Relaxed point defects in Nb12WO33 (C2)

Each is one defect in a periodic cell, named by the atoms that it adds and removes. Nearby atoms may have rearranged, and its site needn't be the most stable one. Unless it was free, the lattice is the bulk crystal's, which may come from another functional.

Nb in place of one W atom (Nb37O99W2, charge -1), loosely relaxed in r2SCAN:
138
Lattice="0 11.466 0 -11.2161 5.733 -0.0148 1.3762 5.733 14.8926" pbc="T T T"
W 0.001 8.662 0
W -11.215 10.458 -0.016
O -3.444 1.891 0.127
O -3.383 5.707 0.127
O -3.442 9.526 0.135
O -9.664 5.703 0.283
O -9.746 9.488 0.265
O -9.765 13.401 0.261
Nb -3.332 11.423 0.647
Nb -3.407 3.781 0.663
Nb -3.38 7.603 0.677
O -5.193 3.818 1.212
O -5.179 7.623 1.2
O -5.199 11.467 1.162
O -0.277 5.727 1.437
O -0.299 1.97 1.534
O -7.167 5.715 1.526
O -7.182 9.537 1.5
O -0.287 9.643 1.453
O -7.203 13.363 1.507
Nb -6.969 7.622 2.014
Nb -6.929 11.448 1.995
Nb -6.995 15.263 2.022
O -2.587 3.824 2.306
O -2.585 7.655 2.318
O -2.615 11.467 2.329
O -8.918 11.469 2.547
O -8.938 15.306 2.548
O -8.91 7.653 2.571
Nb -10.577 7.698 3.34
O 0.104 3.868 3.441
O 0.094 7.683 3.382
Nb -10.541 11.518 3.386
O 0.09 11.502 3.437
Nb -10.567 15.34 3.41
O -6.38 7.627 3.717
O -6.384 11.44 3.717
O -6.41 15.24 3.725
O -1.529 5.766 4.015
O -1.524 9.585 4.024
O -1.547 13.411 4.049
Nb -2.015 3.863 4.263
Nb -1.989 7.675 4.312
Nb -2.009 11.502 4.285
O -3.758 15.311 4.834
O -3.745 7.646 4.851
O -3.748 11.468 4.858
O -10.033 7.668 5.161
O -10.002 11.524 5.157
O -10.003 15.309 5.167
O -5.654 5.685 5.424
O -5.641 9.505 5.44
O -5.633 13.33 5.442
Nb -5.589 7.521 5.649
Nb -5.601 11.343 5.652
Nb -5.598 15.168 5.652
O -1.21 3.865 6.011
O -1.181 7.675 6.026
O -1.198 11.48 6.023
O -7.484 7.647 6.311
O -7.485 11.466 6.317
O -7.485 15.29 6.318
Nb -9.204 19.133 6.947
Nb -9.189 11.489 7.004
Nb -9.18 15.31 7.023
O -9.718 9.582 7.121
O -9.703 13.404 7.141
O -9.712 17.222 7.133
O -4.92 7.587 7.439
O -4.92 11.42 7.439
O -4.923 15.252 7.441
O -0.127 5.756 7.744
O -0.136 13.404 7.735
O -0.12 9.582 7.758
Nb -0.66 3.845 7.853
Nb -0.636 7.667 7.928
Nb -0.65 11.49 7.874
O -2.356 7.647 8.563
O -2.354 11.467 8.558
O -2.357 15.29 8.552
O -8.641 11.482 8.853
O -8.623 15.334 8.864
O -8.656 19.142 8.85
Nb -4.249 7.522 9.23
Nb -4.238 11.344 9.226
Nb -4.242 15.168 9.226
O -4.19 9.505 9.438
O -4.198 13.33 9.437
O -4.178 17.151 9.454
O 0.192 7.667 9.716
O 0.16 11.527 9.722
O 0.16 15.309 9.71
O -6.094 7.65 10.026
O -6.091 11.47 10.017
O -6.079 15.314 10.049
Nb -7.83 11.505 10.593
Nb -7.824 15.332 10.615
Nb -7.85 19.144 10.564
O -8.292 13.413 10.826
O -8.314 9.588 10.852
O -8.31 17.234 10.863
O -3.457 7.625 11.162
O -3.456 11.437 11.162
O -3.424 15.238 11.153
O -9.93 11.503 11.439
O -9.944 15.335 11.433
Nb 0.738 7.698 11.536
Nb 0.703 11.519 11.492
Nb 0.727 15.34 11.465
O -9.932 19.151 11.494
O -0.928 7.656 12.307
O -0.92 11.47 12.332
O -0.9 15.306 12.329
O -7.223 11.471 12.548
O -7.253 15.292 12.572
O -7.253 19.123 12.559
Nb -2.869 7.619 12.865
Nb -2.91 11.445 12.883
Nb -2.843 15.259 12.857
O -9.539 13.437 13.34
O -2.658 9.534 13.379
O -2.635 13.361 13.372
O -9.562 17.193 13.439
O -2.67 17.179 13.352
O -9.554 21.11 13.424
O -4.639 11.468 13.718
O -4.647 15.283 13.663
O -4.659 19.086 13.677
Nb -6.506 11.428 14.231
Nb -6.433 15.252 14.215
Nb -6.458 19.072 14.199
O -0.095 9.491 14.611
O -0.073 13.401 14.616
O -0.173 17.169 14.597
O -6.395 20.994 14.741
O -6.393 13.359 14.751
O -6.456 17.176 14.752
Nb -9.838 12.435 14.876

Nb in place of one W atom (Nb37O99W2, charge +1), loosely relaxed in r2SCAN:
138
Lattice="0 11.466 0 -11.2161 5.733 -0.0148 1.3762 5.733 14.8926" pbc="T T T"
W -0.04 8.584 0.039
O -3.475 1.894 0.118
O -3.478 5.731 0.135
O -3.391 9.556 0.123
O -9.768 13.389 0.249
O -9.754 9.435 0.297
O -9.564 5.782 0.363
O -0.809 1.113 0.541
Nb -3.424 3.793 0.634
Nb -3.439 7.629 0.696
Nb -3.447 11.453 0.681
O -5.2 3.788 1.223
O -5.253 11.437 1.153
O -5.189 7.696 1.32
O -0.224 5.759 1.418
O -7.109 5.731 1.499
O -7.218 9.549 1.547
O -0.347 9.502 1.5
O -7.207 13.366 1.533
Nb -6.99 15.275 2.048
Nb -7.044 7.647 2.064
Nb -6.997 11.452 2.063
O -2.595 3.823 2.279
O -2.543 7.645 2.293
O -2.702 11.459 2.358
O -9.017 7.615 2.451
O -8.941 15.314 2.542
O -8.928 11.472 2.588
O 0.087 3.796 3.305
O 0.121 7.66 3.447
Nb -10.575 11.48 3.407
O 0.083 11.495 3.368
Nb -10.553 15.326 3.435
Nb -10.535 7.648 3.505
O -6.361 11.463 3.743
O -6.413 15.261 3.745
O -6.543 7.625 3.791
O -1.495 13.382 3.943
O -1.526 5.734 4.009
O -1.523 9.576 4.037
Nb -2.032 3.828 4.2
Nb -2.011 7.656 4.28
Nb -2.019 11.474 4.26
O -3.767 7.65 4.792
O -3.745 15.264 4.82
O -3.713 11.474 4.958
O -9.886 7.683 5.175
O -10.021 11.419 5.169
O -10.002 15.361 5.183
O -5.6 5.697 5.42
O -5.621 9.517 5.43
O -5.613 13.335 5.47
Nb -5.596 7.533 5.661
Nb -5.589 11.352 5.69
Nb -5.589 15.178 5.67
O -1.178 3.801 5.952
O -1.218 7.665 6.02
O -1.122 11.537 5.978
O -7.504 11.475 6.297
O -7.475 15.307 6.316
O -7.439 7.634 6.446
Nb -9.181 11.491 7.015
Nb -9.157 15.322 7.046
O -9.69 13.405 7.116
Nb -9.138 19.137 7.14
O -9.701 9.58 7.154
O -9.7 17.24 7.171
O -4.865 7.621 7.429
O -4.91 15.286 7.445
O -5.05 11.408 7.524
O -0.128 5.754 7.687
O -0.107 13.416 7.739
Nb -0.657 3.849 7.773
O -0.113 9.591 7.779
Nb -0.656 11.5 7.834
Nb -0.635 7.672 7.882
O -2.392 11.471 8.458
O -2.338 15.285 8.528
O -2.32 7.677 8.609
O -8.583 11.468 8.893
O -8.599 15.354 8.865
O -8.678 19.201 8.962
Nb -4.219 7.545 9.218
Nb -4.215 11.362 9.244
Nb -4.202 15.189 9.22
O -4.245 13.348 9.435
O -4.187 17.174 9.445
O -4.2 9.527 9.479
O 0.264 7.561 9.658
O 0.09 11.616 9.735
O 0.161 15.397 9.694
O -6.086 7.693 10.034
O -6.06 15.35 10.052
O -6.029 11.469 10.255
Nb -7.796 11.536 10.623
Nb -7.783 15.362 10.624
Nb -7.778 19.189 10.697
O -8.283 13.434 10.794
O -8.331 9.637 10.935
O -8.292 17.28 10.865
O -3.296 11.49 11.105
O -3.485 7.621 11.176
O -3.418 15.26 11.152
O -9.956 15.399 11.325
Nb 0.688 15.336 11.422
Nb 0.718 7.809 11.458
Nb 0.721 11.573 11.468
O -9.916 19.196 11.567
O -9.998 11.539 11.721
O -0.932 7.768 12.262
O -0.907 15.258 12.335
O -0.864 11.49 12.397
O -7.248 15.31 12.582
O -7.237 19.161 12.616
Nb -2.824 11.472 12.842
O -7.543 11.566 12.763
Nb -2.848 7.634 12.854
Nb -2.87 15.283 12.866
O -9.444 13.562 13.2
O -2.59 17.197 13.346
O -2.671 9.557 13.376
O -2.695 13.377 13.406
O -9.516 17.144 13.41
O -4.686 11.431 13.5
O -9.612 21.209 13.526
O -4.647 15.373 13.684
O -4.639 19.049 13.701
Nb -9.458 11.868 13.962
Nb -6.45 15.271 14.237
Nb -6.391 11.451 14.286
Nb -6.405 19.079 14.266
O -0.096 13.336 14.588
O -0.098 9.526 14.656
O -6.277 13.385 14.745
O -0.111 17.234 14.688
O -6.485 17.181 14.796
O -6.363 20.999 14.761
W -9.813 16.183 14.873

Nb in place of one W atom (Nb37O99W2, charge +3), loosely relaxed in r2SCAN:
138
Lattice="0 11.466 0 -11.2161 5.733 -0.0148 1.3762 5.733 14.8926" pbc="T T T"
W -0.041 8.571 0.03
W -11.192 10.387 -0.007
O -3.506 1.873 0.142
O -3.457 5.712 0.125
O -3.352 9.559 0.125
O -9.553 5.826 0.34
O -9.722 9.432 0.311
O -9.761 13.39 0.251
O -0.705 1.161 0.577
Nb -3.456 3.792 0.65
Nb -3.454 7.619 0.684
Nb -3.597 11.43 0.704
O -5.232 3.777 1.208
O -5.336 11.417 1.204
O -5.19 7.691 1.32
O -0.25 5.722 1.406
O -7.103 5.727 1.483
O -0.356 9.539 1.465
O -7.225 9.548 1.573
O -7.227 13.357 1.551
Nb -7.065 7.655 2.084
Nb -7.123 11.451 2.126
Nb -7.022 15.261 2.073
O -2.637 3.83 2.296
O -2.54 7.631 2.276
O -2.717 11.472 2.323
O -9.021 7.611 2.473
O -8.96 15.333 2.544
O -9.011 11.466 2.573
O 0.065 3.799 3.314
O 0.055 11.52 3.32
O 0.094 7.677 3.432
Nb -10.661 11.49 3.427
Nb -10.585 15.341 3.438
Nb -10.545 7.668 3.542
O -6.552 7.626 3.806
O -6.433 11.476 3.78
O -6.411 15.258 3.755
O -1.509 13.389 3.933
O -1.561 5.742 4.01
O -1.548 9.594 4.012
Nb -2.067 3.827 4.208
Nb -2.058 7.68 4.245
Nb -2.051 11.492 4.24
O -3.794 7.676 4.776
O -3.739 11.497 4.943
O -3.762 15.249 4.853
O -9.882 7.667 5.197
O -10.053 11.428 5.166
O -10.041 15.399 5.178
O -5.593 5.706 5.433
O -5.627 9.524 5.435
O -5.634 13.344 5.501
Nb -5.62 7.549 5.68
Nb -5.602 11.366 5.699
Nb -5.612 15.195 5.69
O -1.17 3.799 5.937
O -1.127 11.538 5.947
O -1.229 7.677 5.99
O -7.524 11.47 6.279
O -7.504 15.327 6.288
O -7.44 7.637 6.479
Nb -9.193 11.493 6.999
O -9.702 13.411 7.105
Nb -9.166 15.327 7.059
O -9.705 9.583 7.15
O -9.707 17.243 7.19
Nb -9.14 19.145 7.178
O -4.843 7.633 7.429
O -5.083 11.398 7.539
O -4.953 15.292 7.472
O -0.137 5.757 7.674
O -0.11 13.417 7.734
Nb -0.665 3.852 7.757
Nb -0.654 7.678 7.82
O -0.113 9.597 7.773
Nb -0.666 11.504 7.808
O -2.405 11.467 8.42
O -2.345 15.278 8.514
O -2.318 7.695 8.592
O -8.54 11.471 8.869
O -8.571 15.338 8.861
O -8.687 19.205 8.992
Nb -4.2 7.561 9.22
Nb -4.213 11.37 9.243
Nb -4.194 15.199 9.228
O -4.25 13.348 9.432
O -4.183 17.18 9.435
O -4.204 9.53 9.508
O 0.24 7.551 9.636
O 0.08 11.62 9.727
O 0.175 15.396 9.674
O -6.072 7.683 10.038
O -6.045 15.35 10.071
O -6.004 11.468 10.274
Nb -7.782 11.528 10.591
Nb -7.767 15.352 10.632
Nb -7.751 19.186 10.718
O -8.286 13.427 10.809
O -8.312 9.634 10.942
O -8.283 17.271 10.872
O -3.243 11.501 11.08
O -3.441 7.6 11.167
O -3.413 15.266 11.152
O -9.946 15.379 11.296
Nb 0.723 7.787 11.399
Nb 0.761 11.558 11.43
Nb 0.714 15.324 11.394
O -9.907 19.188 11.569
O -9.934 11.537 11.669
O -0.892 7.705 12.289
O -0.889 15.278 12.31
O -0.818 11.451 12.402
O -7.216 15.294 12.59
O -7.239 19.158 12.633
Nb -2.819 7.627 12.848
Nb -2.739 11.461 12.805
O -7.484 11.567 12.771
Nb -2.827 15.274 12.852
O -9.453 13.577 13.238
O -2.641 9.541 13.367
O -2.671 13.369 13.399
O -9.546 17.084 13.425
O -2.527 17.187 13.387
O -4.633 11.412 13.469
O -9.669 21.215 13.525
O -4.6 15.398 13.703
O -4.623 19.01 13.691
Nb -9.291 11.84 13.816
Nb -6.4 15.274 14.234
Nb -6.274 11.443 14.299
Nb -6.386 19.066 14.272
O -0.095 13.315 14.601
O -0.075 9.372 14.734
O -6.242 13.385 14.749
O -6.482 17.176 14.81
O -0.044 17.487 14.792
O -6.346 20.998 14.768

Nb in place of one W atom (Nb37O99W2, charge +2, atomic moments summing to 0.9 μB), loosely relaxed in r2SCAN:
138
Lattice="0 11.466 0 -11.2161 5.733 -0.0148 1.3762 5.733 14.8926" pbc="T T T"
W -0.036 8.563 0.033
W -11.193 10.428 -0.01
O -3.475 1.882 0.138
O -3.462 5.722 0.132
O -3.363 9.561 0.13
O -9.738 9.447 0.308
O -9.762 13.375 0.253
O -9.556 5.812 0.359
O -0.785 1.119 0.531
Nb -3.441 3.795 0.645
Nb -3.447 7.627 0.689
Nb -3.565 11.443 0.699
O -5.214 3.781 1.219
O -5.308 11.429 1.205
O -5.19 7.695 1.317
O -0.252 5.749 1.413
O -7.102 5.73 1.501
O -0.354 9.52 1.466
O -7.218 13.362 1.545
O -7.224 9.549 1.561
Nb -7.052 7.654 2.078
Nb -7.093 11.45 2.107
Nb -7.004 15.266 2.067
O -2.616 3.832 2.29
O -2.54 7.645 2.28
O -2.681 11.469 2.313
O -9.021 7.62 2.464
O -8.953 15.328 2.536
O -8.989 11.473 2.571
O 0.074 3.801 3.312
O 0.071 11.519 3.327
O 0.102 7.677 3.43
Nb -10.636 11.494 3.414
Nb -10.568 15.345 3.434
Nb -10.534 7.665 3.533
O -6.545 7.629 3.798
O -6.428 11.461 3.77
O -6.418 15.259 3.754
O -1.503 13.391 3.935
O -1.549 5.745 4.006
O -1.536 9.591 4.015
Nb -2.052 3.833 4.206
Nb -2.038 11.489 4.241
Nb -2.04 7.678 4.256
O -3.783 7.667 4.781
O -3.755 15.263 4.838
O -3.739 11.486 4.91
O -9.89 7.678 5.198
O -10.041 11.433 5.161
O -10.017 15.381 5.174
O -5.601 5.698 5.426
O -5.622 9.519 5.44
O -5.623 13.337 5.475
Nb -5.608 7.531 5.675
Nb -5.594 11.353 5.696
Nb -5.601 15.178 5.688
O -1.172 3.807 5.943
O -1.223 7.675 5.995
O -1.14 11.538 5.959
O -7.513 11.476 6.297
O -7.492 15.315 6.307
O -7.443 7.637 6.456
Nb -9.192 11.495 6.995
O -9.699 13.409 7.109
Nb -9.165 15.326 7.053
O -9.702 9.586 7.156
O -9.703 17.242 7.183
Nb -9.138 19.141 7.161
O -4.861 7.617 7.434
O -5.047 11.412 7.524
O -4.932 15.279 7.463
O -0.134 5.759 7.684
O -0.11 13.418 7.737
Nb -0.663 3.853 7.764
Nb -0.651 7.677 7.838
O -0.118 9.595 7.766
Nb -0.663 11.504 7.815
O -2.389 11.474 8.458
O -2.342 15.285 8.519
O -2.322 7.679 8.592
O -8.577 11.476 8.882
O -8.589 15.339 8.867
O -8.677 19.202 8.98
Nb -4.21 7.541 9.219
Nb -4.214 11.358 9.243
Nb -4.197 15.184 9.226
O -4.194 9.525 9.487
O -4.229 13.345 9.451
O -4.182 17.172 9.454
O 0.241 7.571 9.647
O 0.096 11.606 9.726
O 0.163 15.394 9.685
O -6.074 7.685 10.047
O -6.051 15.341 10.069
O -6.021 11.469 10.254
Nb -7.794 11.526 10.591
Nb -7.774 15.352 10.628
Nb -7.762 19.181 10.709
O -8.285 13.423 10.815
O -8.32 9.633 10.941
O -8.288 17.27 10.874
O -3.289 11.481 11.108
O -3.447 7.614 11.176
O -3.402 15.268 11.157
O -9.951 15.384 11.322
Nb 0.718 7.797 11.415
Nb 0.741 11.56 11.446
Nb 0.699 15.318 11.404
O -9.913 19.189 11.567
O -9.948 11.534 11.695
O -0.898 7.72 12.29
O -0.889 15.281 12.335
O -0.845 11.479 12.391
O -7.241 15.298 12.591
O -7.236 19.161 12.628
Nb -2.775 11.466 12.827
O -7.512 11.55 12.781
Nb -2.829 7.633 12.855
Nb -2.851 15.28 12.865
O -9.447 13.563 13.225
O -2.647 9.548 13.373
O -2.68 13.376 13.401
O -9.539 17.118 13.414
O -2.555 17.194 13.383
O -4.655 11.424 13.506
O -9.626 21.202 13.522
O -4.626 15.385 13.692
O -4.625 19.035 13.701
Nb -9.308 11.845 13.846
Nb -6.431 15.272 14.237
Nb -6.315 11.442 14.321
Nb -6.391 19.069 14.27
O -0.096 13.326 14.584
O -0.077 9.444 14.703
O -6.26 13.386 14.748
O -0.051 17.373 14.681
O -6.477 17.18 14.801
O -6.361 20.996 14.766
